Relaxed point defects in Ba4K4HfSn3Bi4O24 (I-42m)

Each is one defect in a periodic cell, named by the atoms that it adds and removes. Nearby atoms may have rearranged, and its site needn't be the most stable one. Unless it was free, the lattice is the bulk crystal's, which may come from another functional.

One Bi vacancy (Ba8Bi7Hf2K8O48Sn6), relaxed in r2SCAN:
79
Lattice="4.1544 -4.1544 8.3101 0 0 16.6202 -8.3088 -8.3088 0" pbc="T T T"
Sn -4.154 -4.154 0.034
O 0 0 1.923
O -4.154 -4.154 2.071
Ba -6.417 -6.417 2.285
Ba -1.891 -1.891 2.285
Bi -4.154 -4.154 4.15
O -6.066 -8.311 4.156
O -4.133 -6.236 4.193
O -2.073 -4.176 4.193
O 0.002 -2.243 4.156
Ba 1.875 -1.875 6.04
O -4.126 -8.309 6.23
K -6.311 -6.311 6.16
O 0 -4.183 6.23
K -1.997 -1.997 6.16
Ba -2.073 -6.235 6.252
O -4.154 -4.154 6.252
O 0 0 6.404
O -4.138 -10.39 8.315
O -6.227 -8.291 8.343
Bi -4.138 -8.317 8.314
O -2.044 -8.279 8.274
O -0.03 -6.265 8.274
O -4.146 -6.22 8.308
Hf -4.154 -4.154 8.296
O -2.089 -4.162 8.308
Bi 0.008 -4.171 8.314
O 2.081 -4.171 8.315
O -0.018 -2.081 8.343
Sn 0 0 8.373
O -4.13 -8.265 10.393
K -2.05 -6.259 10.377
Ba -6.242 -6.242 10.366
O -4.154 -4.154 10.392
O -0.044 -4.179 10.393
Ba -2.067 -2.067 10.366
O 0 0 10.375
K 2.154 -2.154 10.458
O -6.223 -8.282 12.419
O -0.027 -2.086 12.419
O -4.156 -10.22 12.466
O -2.081 -8.287 12.503
Sn -4.155 -8.249 12.465
O -4.153 -6.236 12.463
O -0.022 -6.227 12.503
Bi -4.154 -4.154 12.468
O -2.073 -4.156 12.463
Sn -0.06 -4.154 12.465
O 1.911 -4.153 12.466
Bi 0 0 12.465
Ba 2.28 -2.28 14.35
O -4.155 -8.28 14.54
O -4.154 -4.154 14.544
O -0.028 -4.154 14.54
O 0 0 14.502
K -6.228 -6.228 14.56
Ba -2.081 -6.228 14.562
K -2.081 -2.081 14.56
Hf 0 0 16.548
O -6.235 -8.292 16.625
Bi -4.163 -8.293 16.624
O -2.065 -8.301 16.619
O -4.125 -6.198 16.584
O -0.008 -6.244 16.619
O -2.111 -4.184 16.584
Bi -0.016 -4.146 16.624
O -0.017 -2.074 16.625
O -4.136 -10.382 16.653
O 2.073 -4.172 16.653
O -4.111 -8.284 18.703
K -2.105 -6.204 18.688
O -0.025 -4.198 18.703
K 2.001 -2.001 18.768
O -4.128 -10.377 20.729
O 2.068 -4.181 20.729
Sn -4.095 -8.309 20.775
O -2.082 -8.308 20.773
O -0.001 -6.227 20.773
Sn 0.001 -4.214 20.775
